Relaxed structures from a DFT study of BMe3 adsorbed on bare CoSi2(111), ending in a Si-Co-Si trilayer

They can include metastable forms and reference structures, such as a clean host or a free molecule. Learned potentials proposed many of the starting structures, and made any amorphous part.

A slab (BC3Co27H9Si54), relaxed in r2SCAN+rVV10 with the first 27 atoms held:
94
Lattice="11.2586 0 0 -5.6293 9.7502 0 0 0 29" pbc="T T F"
Si 0 0 5
Si 3.753 0 5
Si 7.506 0 5
Si -1.876 3.25 5
Si 1.876 3.25 5
Si 5.629 3.25 5
Si -3.753 6.5 5
Si 0 6.5 5
Si 3.753 6.5 5
Co 0 2.167 5.766
Co 3.753 2.167 5.766
Co 7.506 2.167 5.766
Co -1.876 5.417 5.766
Co 1.876 5.417 5.766
Co 5.629 5.417 5.766
Co -3.753 8.667 5.766
Co 0 8.667 5.766
Co 3.753 8.667 5.766
Si 1.876 1.083 6.532
Si 5.629 1.083 6.532
Si 9.382 1.083 6.532
Si 0 4.333 6.532
Si 3.753 4.333 6.532
Si 7.506 4.333 6.532
Si -1.876 7.583 6.532
Si 1.876 7.583 6.532
Si 5.629 7.583 6.532
Si 0.005 2.163 8.041
Si 3.759 2.163 8.041
Si 7.511 2.16 8.041
Si -1.869 5.412 8.044
Si 1.882 5.414 8.041
Si 5.633 5.412 8.043
Si -3.747 8.665 8.043
Si 0.008 8.665 8.041
Si 3.755 8.665 8.041
Co 1.881 1.082 8.844
Co 5.636 1.08 8.844
Co 9.387 1.079 8.844
Co 0.007 4.33 8.844
Co 3.757 4.329 8.844
Co 7.511 4.327 8.841
Co -1.868 7.582 8.842
Co 1.881 7.581 8.844
Co 5.632 7.582 8.841
Si -1.87 3.246 9.633
Si 1.881 3.247 9.639
Si 5.633 3.246 9.636
Si -3.748 6.497 9.619
Si 0.006 6.496 9.636
Si 3.756 6.496 9.633
Si -5.624 9.748 9.636
Si -1.871 9.749 9.633
Si 1.881 9.747 9.639
Si 1.887 1.079 11.139
Si 5.641 1.078 11.14
Si 9.393 1.075 11.14
Si 0.013 4.326 11.139
Si 3.762 4.325 11.139
Si 7.517 4.323 11.138
Si -1.862 7.579 11.138
Si 1.886 7.578 11.14
Si 5.637 7.579 11.138
Co -1.867 3.243 11.928
Co 1.886 3.244 11.937
Co 5.639 3.245 11.933
Co -3.743 6.494 11.909
Co 0.009 6.495 11.933
Co 3.761 6.495 11.927
Co -5.62 9.744 11.932
Co -1.866 9.745 11.928
Co 1.886 9.745 11.936
Si 0.006 2.162 12.592
Si 3.76 2.162 12.592
Si 7.513 2.163 12.593
Si -1.873 5.413 12.575
Si 1.883 5.413 12.592
Si 5.637 5.415 12.575
Si -3.745 8.661 12.575
Si 0.005 8.663 12.593
Si 3.759 8.662 12.592
H 7.298 4.382 15.218
H -1.804 7.366 15.216
H 5.793 7.741 15.215
H -2.32 4.732 15.81
H 5.275 6.147 15.81
H -2.926 8.611 15.811
C 7.88 4.97 15.936
B -3.743 6.497 15.883
C 6.011 6.944 15.935
C -2.604 7.575 15.935
H 7.571 4.589 16.919
H 5.835 7.404 16.917
H -2.117 7.498 16.918

A slab (BC3Co27H9Si54), relaxed in r2SCAN+rVV10 with the first 27 atoms held:
94
Lattice="11.2586 0 0 -5.6293 9.7502 0 0 0 29" pbc="T T F"
Si 0 0 5
Si 3.753 0 5
Si 7.506 0 5
Si -1.876 3.25 5
Si 1.876 3.25 5
Si 5.629 3.25 5
Si -3.753 6.5 5
Si 0 6.5 5
Si 3.753 6.5 5
Co 0 2.167 5.766
Co 3.753 2.167 5.766
Co 7.506 2.167 5.766
Co -1.876 5.417 5.766
Co 1.876 5.417 5.766
Co 5.629 5.417 5.766
Co -3.753 8.667 5.766
Co 0 8.667 5.766
Co 3.753 8.667 5.766
Si 1.876 1.083 6.532
Si 5.629 1.083 6.532
Si 9.382 1.083 6.532
Si 0 4.333 6.532
Si 3.753 4.333 6.532
Si 7.506 4.333 6.532
Si -1.876 7.583 6.532
Si 1.876 7.583 6.532
Si 5.629 7.583 6.532
Si 0.005 2.159 8.041
Si 3.758 2.162 8.041
Si 7.511 2.162 8.041
Si -1.873 5.412 8.043
Si 1.884 5.412 8.044
Si 5.635 5.413 8.041
Si -3.75 8.664 8.041
Si 0.005 8.665 8.043
Si 3.76 8.664 8.041
Co 1.881 1.079 8.845
Co 5.635 1.081 8.845
Co 9.388 1.079 8.845
Co 0.005 4.326 8.842
Co 3.759 4.329 8.845
Co 7.509 4.329 8.844
Co -1.873 7.581 8.842
Co 1.884 7.581 8.842
Co 5.635 7.58 8.844
Si -1.873 3.245 9.635
Si 1.883 3.245 9.636
Si 5.634 3.246 9.64
Si -3.749 6.496 9.634
Si 0.005 6.496 9.62
Si 3.759 6.496 9.634
Si -5.624 9.746 9.64
Si -1.871 9.748 9.636
Si 1.881 9.748 9.636
Si 1.886 1.076 11.14
Si 5.64 1.078 11.139
Si 9.393 1.075 11.14
Si 0.011 4.322 11.138
Si 3.765 4.325 11.139
Si 7.515 4.324 11.139
Si -1.868 7.578 11.138
Si 1.89 7.578 11.138
Si 5.64 7.577 11.139
Co -1.867 3.243 11.93
Co 1.885 3.243 11.931
Co 5.638 3.243 11.937
Co -3.744 6.494 11.929
Co 0.009 6.493 11.91
Co 3.763 6.494 11.929
Co -5.62 9.743 11.936
Co -1.868 9.744 11.931
Co 1.886 9.744 11.933
Si 0.006 2.161 12.592
Si 3.758 2.162 12.593
Si 7.512 2.162 12.593
Si -1.869 5.413 12.574
Si 1.881 5.414 12.575
Si 5.635 5.412 12.591
Si -3.745 8.661 12.594
Si 0.006 8.66 12.577
Si 3.758 8.661 12.594
H 0.017 4.313 15.016
H 1.435 7.907 15.408
H -2.187 6.577 15.55
H -1.239 8.084 15.494
H 2.241 6.339 15.664
C -0.068 4.688 16.048
B 0.004 6.251 15.955
C 1.4 6.968 15.968
C -1.317 7.098 15.958
H -1.011 4.293 16.434
H 0.768 4.235 16.587
H 1.592 7.239 17.017
H -1.556 7.276 17.018

A slab (BC3Co27H9Si54), relaxed in r2SCAN+rVV10 with the first 27 atoms held:
94
Lattice="11.2586 0 0 -5.6293 9.7502 0 0 0 29" pbc="T T F"
Si 0 0 5
Si 3.753 0 5
Si 7.506 0 5
Si -1.876 3.25 5
Si 1.876 3.25 5
Si 5.629 3.25 5
Si -3.753 6.5 5
Si 0 6.5 5
Si 3.753 6.5 5
Co 0 2.167 5.766
Co 3.753 2.167 5.766
Co 7.506 2.167 5.766
Co -1.876 5.417 5.766
Co 1.876 5.417 5.766
Co 5.629 5.417 5.766
Co -3.753 8.667 5.766
Co 0 8.667 5.766
Co 3.753 8.667 5.766
Si 1.876 1.083 6.532
Si 5.629 1.083 6.532
Si 9.382 1.083 6.532
Si 0 4.333 6.532
Si 3.753 4.333 6.532
Si 7.506 4.333 6.532
Si -1.876 7.583 6.532
Si 1.876 7.583 6.532
Si 5.629 7.583 6.532
Si 0.005 2.163 8.04
Si 3.756 2.165 8.042
Si 7.513 2.165 8.042
Si -1.872 5.41 8.042
Si 1.882 5.41 8.042
Si 5.635 5.413 8.041
Si -3.751 8.664 8.042
Si 0.005 8.663 8.045
Si 3.761 8.664 8.042
Co 1.879 1.081 8.843
Co 5.635 1.083 8.842
Co 9.39 1.081 8.843
Co 0.005 4.327 8.843
Co 3.758 4.33 8.846
Co 7.51 4.33 8.846
Co -1.874 7.579 8.842
Co 1.884 7.578 8.842
Co 5.634 7.58 8.846
Si -1.872 3.247 9.638
Si 1.882 3.247 9.638
Si 5.634 3.249 9.639
Si -3.75 6.496 9.638
Si 0.004 6.495 9.624
Si 3.759 6.496 9.638
Si -5.625 9.746 9.638
Si -1.873 9.748 9.624
Si 1.882 9.748 9.624
Si 1.884 1.079 11.138
Si 5.64 1.08 11.138
Si 9.395 1.078 11.138
Si 0.009 4.323 11.138
Si 3.764 4.327 11.141
Si 7.516 4.327 11.141
Si -1.87 7.575 11.138
Si 1.89 7.574 11.139
Si 5.639 7.576 11.141
Co -1.868 3.243 11.935
Co 1.884 3.244 11.935
Co 5.638 3.244 11.936
Co -3.744 6.495 11.936
Co 0.008 6.492 11.914
Co 3.762 6.494 11.936
Co -5.62 9.745 11.935
Co -1.869 9.746 11.915
Co 1.888 9.745 11.915
Si 0.006 2.163 12.595
Si 3.758 2.161 12.588
Si 7.512 2.161 12.587
Si -1.869 5.413 12.588
Si 1.881 5.413 12.586
Si 5.635 5.413 12.595
Si -3.746 8.664 12.587
Si 0.006 8.662 12.561
Si 3.758 8.664 12.588
H 5.581 1.025 15.262
H -1.811 7.543 15.26
H 1.875 7.64 15.254
H 7.193 0.54 15.835
H 0.644 6.48 15.808
H -2.195 9.182 15.837
B 0.005 8.65 15.923
C 6.121 0.392 15.974
C 1.053 7.481 15.961
C -1.531 8.326 15.974
H 5.853 0.796 16.961
H 1.531 7.497 16.951
H -1.747 7.891 16.96

A slab (BC3Co27H9Si54), relaxed in r2SCAN+rVV10 with the first 27 atoms held:
94
Lattice="11.2586 0 0 -5.6293 9.7502 0 0 0 29" pbc="T T F"
Si 0 0 5
Si 3.753 0 5
Si 7.506 0 5
Si -1.876 3.25 5
Si 1.876 3.25 5
Si 5.629 3.25 5
Si -3.753 6.5 5
Si 0 6.5 5
Si 3.753 6.5 5
Co 0 2.167 5.766
Co 3.753 2.167 5.766
Co 7.506 2.167 5.766
Co -1.876 5.417 5.766
Co 1.876 5.417 5.766
Co 5.629 5.417 5.766
Co -3.753 8.667 5.766
Co 0 8.667 5.766
Co 3.753 8.667 5.766
Si 1.876 1.083 6.532
Si 5.629 1.083 6.532
Si 9.382 1.083 6.532
Si 0 4.333 6.532
Si 3.753 4.333 6.532
Si 7.506 4.333 6.532
Si -1.876 7.583 6.532
Si 1.876 7.583 6.532
Si 5.629 7.583 6.532
Si 0.007 2.165 8.042
Si 3.758 2.164 8.04
Si 7.509 2.165 8.042
Si -1.871 5.413 8.041
Si 1.88 5.41 8.042
Si 5.636 5.411 8.042
Si -3.744 8.665 8.042
Si 0.003 8.665 8.042
Si 3.758 8.663 8.045
Co 1.884 1.082 8.843
Co 5.632 1.082 8.843
Co 9.387 1.082 8.843
Co 0.004 4.329 8.845
Co 3.758 4.328 8.843
Co 7.511 4.33 8.845
Co -1.87 7.58 8.845
Co 1.879 7.578 8.842
Co 5.638 7.579 8.842
Si -1.872 3.248 9.639
Si 1.881 3.248 9.638
Si 5.635 3.248 9.639
Si -3.745 6.496 9.638
Si 0.004 6.495 9.637
Si 3.758 6.496 9.624
Si -5.623 9.749 9.625
Si -1.871 9.747 9.639
Si 1.879 9.748 9.625
Si 1.89 1.079 11.138
Si 5.638 1.079 11.138
Si 9.393 1.081 11.139
Si 0.01 4.327 11.14
Si 3.764 4.324 11.138
Si 7.517 4.328 11.141
Si -1.866 7.577 11.14
Si 1.884 7.575 11.139
Si 5.644 7.576 11.138
Co -1.867 3.245 11.936
Co 1.887 3.245 11.935
Co 5.639 3.244 11.935
Co -3.743 6.495 11.936
Co 0.009 6.495 11.934
Co 3.763 6.493 11.914
Co -5.617 9.746 11.916
Co -1.867 9.746 11.936
Co 1.884 9.745 11.916
Si 0.007 2.162 12.588
Si 3.759 2.163 12.595
Si 7.513 2.162 12.588
Si -1.87 5.413 12.594
Si 1.884 5.414 12.585
Si 5.635 5.412 12.588
Si -3.747 8.665 12.589
Si 0.007 8.664 12.588
Si 3.759 8.664 12.561
H 5.62 7.513 15.113
H 1.9 7.652 15.27
H 9.831 0.842 15.357
H 8.117 0.495 15.695
H 3.038 6.374 15.767
C 9.144 0.249 15.97
C 2.715 7.4 15.956
B 3.864 8.469 15.966
C 5.358 7.999 16.064
H 6.091 8.79 16.238
H 5.49 7.215 16.816
H 9.305 0.608 16.997
H 2.258 7.413 16.957

A slab (BC3Co27H9Si54), relaxed in rev-vdW-DF2 with the first 27 atoms held:
94
Lattice="11.3464 0 0 -5.6732 9.8263 0 0 0 29.2262" pbc="T T F"
Si 0 0 5.039
Si 3.782 0 5.039
Si 7.564 0 5.039
Si -1.891 3.275 5.039
Si 1.891 3.275 5.039
Si 5.673 3.275 5.039
Si -3.782 6.551 5.039
Si 0 6.551 5.039
Si 3.782 6.551 5.039
Co 0 2.184 5.811
Co 3.782 2.184 5.811
Co 7.565 2.184 5.811
Co -1.891 5.459 5.811
Co 1.891 5.459 5.811
Co 5.673 5.459 5.811
Co -3.782 8.735 5.811
Co 0 8.735 5.811
Co 3.782 8.735 5.811
Si 1.891 1.091 6.583
Si 5.673 1.091 6.583
Si 9.455 1.091 6.583
Si 0 4.367 6.583
Si 3.782 4.367 6.583
Si 7.564 4.367 6.583
Si -1.891 7.642 6.583
Si 1.891 7.642 6.583
Si 5.673 7.642 6.583
Si 0.003 2.181 8.102
Si 3.786 2.181 8.102
Si 7.568 2.178 8.102
Si -1.886 5.455 8.105
Si 1.895 5.457 8.102
Si 5.675 5.455 8.105
Si -3.778 8.734 8.105
Si 0.006 8.734 8.102
Si 3.783 8.733 8.102
Co 1.894 1.091 8.917
Co 5.678 1.09 8.917
Co 9.459 1.088 8.916
Co 0.005 4.364 8.917
Co 3.785 4.363 8.917
Co 7.568 4.361 8.913
Co -1.884 7.642 8.913
Co 1.894 7.641 8.916
Co 5.674 7.642 8.913
Si 3.786 -0.001 9.723
Si -1.886 3.272 9.723
Si 1.895 3.273 9.73
Si 5.676 3.272 9.726
Si -3.779 6.548 9.71
Si 0.005 6.548 9.726
Si 3.784 6.548 9.723
Si -5.67 9.825 9.726
Si 1.895 9.824 9.73
Si 1.899 1.089 11.233
Si 5.683 1.087 11.233
Si 9.463 1.085 11.233
Si 0.01 4.361 11.233
Si 3.788 4.361 11.233
Si 7.572 4.358 11.23
Si -1.88 7.639 11.23
Si 1.898 7.638 11.233
Si 5.678 7.639 11.23
Co -1.884 3.269 12.035
Co 1.898 3.271 12.045
Co 5.68 3.271 12.04
Co -3.775 6.546 12.016
Co 0.007 6.547 12.04
Co 3.787 6.547 12.035
Co -5.667 9.822 12.04
Co -1.883 9.823 12.035
Co 1.898 9.822 12.044
Si 0.003 2.181 12.733
Si 3.786 2.181 12.733
Si 7.568 2.182 12.733
Si -1.89 5.456 12.713
Si 1.895 5.457 12.733
Si 5.678 5.459 12.714
Si -3.777 8.73 12.714
Si 0.003 8.732 12.733
Si 3.786 8.731 12.733
H 7.32 4.425 15.354
H -1.807 7.385 15.361
H 5.861 7.83 15.364
H -2.368 4.754 15.947
H 5.319 6.222 15.941
H -2.929 8.658 15.937
B -3.774 6.544 16.024
C 7.916 5.009 16.077
C 6.071 7.014 16.077
C -2.618 7.611 16.075
H 7.601 4.626 17.067
H -2.138 7.538 17.07
H 5.896 7.467 17.073

A slab (BC3Co27H9Si54), relaxed in vdW-DF2 with the first 27 atoms held:
94
Lattice="11.6053 0 0 -5.8027 10.0505 0 0 0 29.8932" pbc="T T F"
Si 0 0 5.154
Si 3.869 0 5.154
Si 7.737 0 5.154
Si -1.934 3.35 5.154
Si 1.934 3.35 5.154
Si 5.802 3.35 5.154
Si -3.869 6.7 5.154
Si 0 6.7 5.154
Si 3.869 6.7 5.154
Co 0 2.234 5.944
Co 3.869 2.234 5.944
Co 7.737 2.234 5.944
Co -1.934 5.584 5.944
Co 1.934 5.584 5.944
Co 5.802 5.584 5.944
Co -3.869 8.934 5.944
Co 0 8.934 5.944
Co 3.869 8.934 5.944
Si 1.934 1.116 6.733
Si 5.802 1.116 6.733
Si 9.671 1.116 6.733
Si 0 4.466 6.733
Si 3.869 4.466 6.733
Si 7.737 4.466 6.733
Si -1.934 7.817 6.733
Si 1.934 7.817 6.733
Si 5.802 7.817 6.733
Si 0.005 2.23 8.281
Si 3.874 2.23 8.281
Si 7.743 2.228 8.28
Si -1.928 5.58 8.283
Si 1.94 5.581 8.281
Si 5.807 5.58 8.283
Si -3.863 8.931 8.283
Si 0.007 8.932 8.28
Si 3.872 8.931 8.28
Co 1.939 1.115 9.126
Co 5.809 1.114 9.126
Co 9.676 1.113 9.126
Co 0.006 4.463 9.126
Co 3.873 4.463 9.126
Co 7.742 4.461 9.123
Co -1.927 7.815 9.123
Co 1.939 7.815 9.126
Co 5.806 7.815 9.123
Si -1.928 3.346 9.967
Si 1.939 3.347 9.972
Si 5.807 3.346 9.969
Si -3.863 6.697 9.956
Si 0.006 6.697 9.968
Si 3.873 6.697 9.967
Si -5.798 10.048 9.968
Si -1.928 10.048 9.967
Si 1.939 10.047 9.972
Si 1.946 1.111 11.502
Si 5.816 1.11 11.502
Si 9.682 1.108 11.502
Si 0.013 4.46 11.502
Si 3.879 4.459 11.502
Si 7.749 4.457 11.499
Si -1.92 7.812 11.499
Si 1.946 7.812 11.502
Si 5.812 7.811 11.499
Co -1.924 3.342 12.322
Co 1.944 3.344 12.329
Co 5.813 3.343 12.325
Co -3.858 6.694 12.307
Co 0.011 6.695 12.324
Co 3.877 6.695 12.323
Co -5.793 10.045 12.325
Co -1.922 10.046 12.323
Co 1.945 10.044 12.33
Si -1.929 5.579 13.041
Si 5.808 5.581 13.042
Si -3.862 8.931 13.042
Si 0.006 2.23 13.058
Si 3.874 2.231 13.058
Si 7.742 2.231 13.06
Si 1.94 5.58 13.058
Si 0.004 8.93 13.06
Si 3.875 8.93 13.06
H 7.419 4.605 15.86
H -1.847 7.425 15.863
H 6.143 8.053 15.877
H -2.54 4.821 16.496
H 5.508 6.507 16.48
H -2.86 8.744 16.488
C 8.022 5.13 16.611
B -3.833 6.69 16.574
C 6.296 7.253 16.612
C -2.607 7.687 16.609
H 7.667 4.742 17.578
H -2.098 7.579 17.579
H 6.133 7.734 17.589
